Relaxed surfaces of SrLaPd2 (Pmmn)

Miller indices refer to the conventional cell with roughly a = 4.1 Å, b = 4.6 Å, c = 11.2 Å. A slab's termination, or an adsorbate's site, needn't be the most stable one. Unless it was free, the lattice is the bulk crystal's, which may come from another functional.

A (001) slab (2 La, 4 Pd and 2 Sr atoms), relaxed in r2SCAN:
8
Lattice="4.0751 0 0 0 4.5976 0 0 0 24.4037" pbc="T T F"
Sr 3.056 3.448 7.803
Pd 1.019 1.149 8.748
Pd 1.019 3.448 10.436
La 3.056 1.149 10.922
La 1.019 3.448 13.482
Pd 3.056 1.149 13.968
Pd 3.056 3.448 15.655
Sr 1.019 1.149 16.601

A (111) slab (8 La, 16 Pd and 8 Sr atoms), relaxed in r2SCAN:
32
Lattice="6.1437 0 0 2.7031 11.7516 0 0 0 25.5854" pbc="T T F"
Sr 3.253 9.218 7.936
Pd 6.297 8.416 8.119
Pd 4.996 3.017 8.181
La 1.967 3.477 8.191
Sr 3.687 0.007 8.616
La 5.062 5.905 8.825
Pd 0.617 0.896 8.879
Pd 1.949 6.302 8.941
Pd 3.676 7.741 10.745
Pd 2.34 2.199 10.804
La 5.401 2.634 11.009
Sr 6.74 8.538 11.04
Sr 3.668 10.991 11.568
La 2.31 5.172 11.701
Pd 4.026 0.076 11.792
Pd 5.372 5.64 11.8
Pd 5.688 1.363 13.785
Pd 7.033 6.927 13.793
La 2.606 1.831 13.884
Sr 3.951 7.764 14.017
Sr 7.023 10.216 14.545
La 5.658 4.369 14.577
Pd 2.576 4.804 14.781
Pd 3.943 11.013 14.841
Pd 2.967 0.701 16.644
Pd 4.299 6.107 16.706
La 5.998 1.098 16.76
Sr 7.372 6.996 16.969
La 2.949 3.527 17.395
Pd 6.063 3.987 17.405
Pd 7.466 10.338 17.467
Sr 4.366 9.537 17.649

A (112) slab (8 La, 16 Pd and 8 Sr atoms), relaxed in r2SCAN:
32
Lattice="6.1437 0 0 -0.7376 12.8841 0 0 0 25.3548" pbc="T T F"
Sr 3.023 12.113 7.783
Pd 4.917 2.141 8.125
La 1.937 2.65 8.231
Pd 0.675 0.098 8.326
Sr 3.133 7.979 9.231
Pd 0.039 7.223 9.377
La 5 4.679 9.537
Pd 1.882 5.07 9.741
Sr 0.128 10.386 10.277
Pd 2.397 0.681 10.451
Pd 3.225 11.096 10.677
La 5.415 1.005 10.776
Pd 3.644 5.969 11.811
La 2.325 3.289 12.159
Sr 0.554 6.704 12.312
Pd 5.407 3.73 12.366
Sr 3.624 8.958 13.042
Pd 4.915 11.933 12.988
La 1.853 12.374 13.195
Pd 0.534 9.693 13.544
La 5.644 1.773 14.579
Pd 0.954 4.566 14.678
Pd 2.519 2.098 14.904
Sr 4.051 5.277 15.078
Pd 2.296 10.593 15.614
La 5.322 10.984 15.818
Pd 4.14 8.439 15.978
Sr 1.046 7.684 16.124
Pd 4.24 2.68 17.028
La 2.979 0.128 17.124
Pd -0.001 0.637 17.229
Sr 1.155 3.549 17.572

A (021) slab (10 La, 20 Pd and 10 Sr atoms), relaxed in r2SCAN:
40
Lattice="4.0751 0 0 0 23.159 0 0 0 26.3921" pbc="T T F"
Pd 3.056 9.298 7.843
Sr 1.019 21.559 7.894
La 1.019 7.407 8.477
Pd 3.056 19.302 8.809
La 3.056 16.496 9.212
Pd 1.019 4.655 9.3
Sr 3.056 2.078 9.412
Sr 1.019 11.133 9.59
Pd 1.019 14.485 9.572
Pd 3.056 21.804 10.16
Pd 3.056 8.45 10.477
La 1.019 19.467 10.954
La 3.056 5.416 11.304
Pd 1.019 16.493 11.535
Pd 1.019 3.124 11.662
Sr 3.056 13.93 11.905
Pd 3.056 10.741 12.238
Sr 1.019 23.117 12.21
La 1.019 8.568 12.7
Pd 3.056 20.544 12.854
Pd 1.019 5.353 13.539
La 3.056 17.329 13.692
Sr 3.056 2.781 14.182
Pd 1.019 15.156 14.154
Sr 1.019 11.967 14.487
Pd 3.056 22.773 14.73
Pd 3.056 9.404 14.857
La 1.019 20.481 15.088
La 3.056 6.43 15.438
Pd 1.019 17.447 15.915
Pd 1.019 4.094 16.232
Pd 3.056 11.413 16.82
Sr 3.056 14.764 16.802
Sr 1.019 0.66 16.98
Pd 3.056 21.242 17.092
La 1.019 9.401 17.18
Pd 1.019 6.595 17.583
La 3.056 18.49 17.916
Sr 3.056 4.338 18.498
Pd 1.019 16.599 18.549

A (110) slab (8 La, 16 Pd and 8 Sr atoms), relaxed in r2SCAN with the first 16 atoms held:
32
Lattice="6.1437 0 0 0 11.349 0 0 0 26.3137" pbc="T T F"
Pd 2.274 3.925 10.87
La 5.345 4.381 10.87
La 2.274 6.968 10.87
Pd 5.345 7.424 10.87
Sr 0.922 1.293 12.394
Pd 3.994 2.138 12.394
Pd 0.922 9.211 12.394
Sr 3.994 10.056 12.394
Pd 5.714 3.925 13.919
La 2.642 4.381 13.919
La 5.714 6.968 13.919
Pd 2.642 7.424 13.919
Sr 4.363 1.293 15.444
Pd 1.291 2.138 15.444
Pd 4.363 9.211 15.444
Sr 1.291 10.056 15.444
Pd 4.937 4.055 8.041
La 1.856 4.401 7.956
La 4.928 6.948 7.956
Pd 1.865 7.294 8.041
Sr 3.711 1.262 9.258
Pd 0.609 2.164 9.321
Pd 3.681 9.185 9.321
Sr 0.639 10.087 9.258
Pd 3.007 3.939 16.882
La 6.004 4.394 16.922
La 2.932 6.955 16.922
Pd 6.078 7.41 16.882
Pd 4.914 2.075 18.224
Pd 1.842 9.274 18.224
Sr 1.824 1.36 18.508
Sr 4.896 9.989 18.508

A (113) slab (10 La, 20 Pd and 10 Sr atoms), relaxed in r2SCAN with the first 16 atoms held:
40
Lattice="6.1437 0 0 1.9655 14.5775 0 0 0 28.2629" pbc="T T F"
La 4.977 3.511 12.569
Sr 2.887 10.799 12.568
Pd 6.328 6.214 12.789
Pd 1.905 3.865 12.855
Pd 4.239 13.806 13.034
Pd 5.959 11.457 13.099
Sr 3.256 6.872 13.32
La 7.311 14.16 13.32
La 2.274 1.597 14.943
Sr 6.328 8.885 14.943
Pd 5.345 1.952 15.229
Pd 3.625 4.3 15.164
Pd 7.68 11.892 15.408
Pd 3.256 9.543 15.474
Sr 6.697 4.958 15.694
La 4.608 12.246 15.694
Sr 0.323 0.088 7.891
Pd 3.352 0.915 8.438
Pd 1.476 3.001 8.524
La 4.637 3.476 8.675
Sr 5.592 12.815 10.156
La 1.567 5.361 10.257
Pd 4.618 5.692 10.493
Pd 5.034 1.204 10.648
Pd 2.851 7.926 10.567
Pd 2.527 13.474 10.77
Sr 5.958 8.672 10.901
La 1.943 1.531 11.018
La 7.642 14.226 17.245
Sr 3.626 7.085 17.362
Pd 0.914 2.283 17.493
Pd 4.55 14.553 17.614
Pd 6.734 7.831 17.696
Pd 4.967 10.065 17.77
La 1.873 10.396 18.006
Sr 3.992 2.942 18.107
La 4.947 12.282 19.587
Pd 1.964 12.756 19.739
Pd 4.267 0.264 19.825
Sr 1.152 1.092 20.372

A (102) slab (8 La, 16 Pd and 8 Sr atoms), relaxed in r2SCAN:
32
Lattice="4.5976 0 0 0 13.9724 0 0 0 28.7341" pbc="T T F"
La 3.448 3.129 8.194
Pd 3.448 0.313 8.415
Sr 1.149 12.241 9.096
Sr 3.448 8.403 9.243
Pd 1.149 1.638 9.29
Pd 3.448 5.31 9.9
Pd 1.149 6.846 10.628
La 1.149 3.881 11.225
Pd 3.448 11.565 11.202
La 3.448 0.62 11.26
Sr 1.149 9.67 12.353
Pd 1.149 12.998 12.447
Sr 3.448 6.418 12.847
Pd 3.448 3.095 13.159
Pd 1.149 4.518 14.167
La 3.448 12.158 14.269
La 1.149 1.524 14.465
Pd 3.448 9.164 14.567
Pd 1.149 10.587 15.575
Sr 1.149 7.264 15.887
Pd 3.448 0.684 16.287
Sr 3.448 4.012 16.381
Pd 1.149 2.118 17.532
La 3.448 9.802 17.51
La 1.149 13.062 17.474
Pd 3.448 6.837 18.106
Pd 1.149 8.372 18.834
Pd 3.448 12.044 19.444
Sr 1.149 5.279 19.491
Sr 3.448 1.441 19.639
Pd 1.149 13.369 20.319
La 1.149 10.554 20.54

A (010) slab (6 La, 12 Pd and 6 Sr atoms), relaxed in r2SCAN:
24
Lattice="4.0751 0 0 0 11.349 0 0 0 27.1341" pbc="T T F"
Sr 1.019 1.49 7.75
La 3.056 7.048 7.946
Pd 1.019 9.124 7.902
Pd 3.056 4.115 8.086
Pd 3.056 2.065 10.04
Sr 3.056 10.125 10.096
La 1.019 4.419 10.197
Pd 1.019 7.46 10.161
Sr 1.019 1.271 12.373
Pd 3.056 3.889 12.426
La 3.056 7.007 12.425
Pd 1.019 9.24 12.429
Pd 3.056 2.109 14.706
La 1.019 4.342 14.709
Pd 1.019 7.46 14.708
Sr 3.056 10.078 14.761
La 3.056 6.93 16.937
Sr 1.019 1.224 17.038
Pd 3.056 3.889 16.973
Pd 1.019 9.284 17.094
Pd 1.019 7.234 19.048
Pd 3.056 2.225 19.232
La 1.019 4.301 19.188
Sr 3.056 9.859 19.384

A (131) slab (16 La, 32 Pd and 16 Sr atoms), relaxed in r2SCAN:
64
Lattice="12.0585 0 0 -4.1316 12.3907 0 0 0 27.5614" pbc="T T F"
Pd 8.409 3.603 8.186
Pd 2.969 3.562 8.286
Sr -0.272 4.353 8.263
La 5.771 4.377 8.433
Sr 9.711 0.949 9.185
Pd 6.929 6.85 9.392
La 3.865 1.056 9.452
Pd 1.492 6.919 9.542
Sr -1.728 8.026 9.544
Pd 1.008 2.037 9.777
La 4.246 7.94 9.779
Pd 6.674 1.987 9.876
Pd 5.433 10.509 10.711
Pd -0.144 10.705 10.796
La 2.499 4.521 10.919
Sr 8.564 4.588 10.921
Sr -3.341 11.552 10.991
Pd -0.422 5.64 11.156
La 2.725 11.561 11.197
Pd 5.356 5.512 11.266
Pd 8.397 1.613 12.088
Pd 2.682 1.691 12.109
La 1.025 8.085 12.205
Sr 7.103 8.144 12.227
Sr -0.518 2.685 12.446
Pd -1.812 9.161 12.505
La 5.585 2.732 12.58
Pd 3.905 9.046 12.591
Pd 1.237 5.342 13.583
Pd 6.994 5.278 13.623
La -0.406 11.634 13.594
Sr 5.666 11.661 13.618
Pd 0.933 0.288 13.939
Sr -1.871 6.297 13.943
Pd 6.689 0.225 13.979
La 4.202 6.323 13.967
La 2.342 2.835 14.981
Pd -0.11 8.912 14.971
Sr 8.445 2.881 15.115
Pd 5.607 8.797 15.057
Sr 8.751 9.813 15.334
La 2.771 9.872 15.356
Pd 5.245 3.876 15.453
Pd -0.47 3.953 15.473
Pd 2.571 0.055 16.295
La 1.07 6.396 16.364
Pd 4.218 12.318 16.405
La 5.428 1.046 16.642
Sr 11.421 0.978 16.641
Sr 7.137 6.405 16.571
Pd 3.939 7.253 16.766
Pd -1.638 7.448 16.85
Pd 1.253 3.58 17.685
Pd 6.919 3.529 17.784
La -0.45 10.017 17.782
Sr 5.523 9.931 18.018
Pd 2.303 11.039 18.02
La 4.062 4.511 18.109
Pd -3.134 11.108 18.169
Sr 10.275 4.618 18.377
La 2.155 1.189 19.128
Sr 8.198 1.213 19.298
Pd 4.958 2.005 19.275
Pd -0.483 1.963 19.375

A (121) slab (12 La, 24 Pd and 12 Sr atoms), relaxed in r2SCAN:
48
Lattice="9.3576 0 0 3.5493 11.5243 0 0 0 27.2278" pbc="T T F"
Pd 8.892 8.897 8.203
Sr 5.582 0.85 8.349
Pd 7.415 3.679 8.252
La 7.396 6.609 8.556
Sr 11.923 9.372 8.805
La 10.177 3.811 9.074
Pd 8.417 1.316 9.526
Pd 10.163 6.725 9.636
Pd 5.453 8.363 9.881
Pd 3.649 3.082 9.979
Sr 1.945 0.24 10.268
La 3.729 6.039 10.518
La 6.701 3.384 10.989
Sr 8.43 9.206 11.062
Pd 4.849 0.98 11.433
Pd 6.667 6.395 11.514
Pd 9.592 2.723 11.782
Pd 11.346 8.161 11.777
Sr 11.331 11.469 12.272
La 9.547 5.772 12.43
La 3.072 2.969 12.887
Sr 4.833 8.777 12.91
Pd 1.331 0.581 13.385
Pd 3.083 6.044 13.446
Pd 5.953 2.349 13.782
Pd 7.705 7.813 13.843
La 5.964 5.425 14.34
Sr 7.752 11.141 14.318
La 8.847 2.622 14.798
Sr 10.611 8.449 14.956
Pd 8.801 5.671 15.445
Pd 7.047 0.233 15.451
Pd 2.369 1.999 15.713
Pd 4.187 7.413 15.795
La 2.335 5.009 16.239
Sr 4.155 10.712 16.165
La 5.307 2.354 16.709
Sr 7.091 8.153 16.96
Pd 5.387 5.311 17.249
Pd 3.583 0.031 17.347
Pd 8.231 1.669 17.592
Pd 9.976 7.078 17.702
La 8.216 4.582 18.154
Sr 10.02 10.546 18.423
La 1.64 1.785 18.672
Sr 3.454 7.543 18.879
Pd 1.621 4.714 18.976
Pd 3.693 11.021 19.025
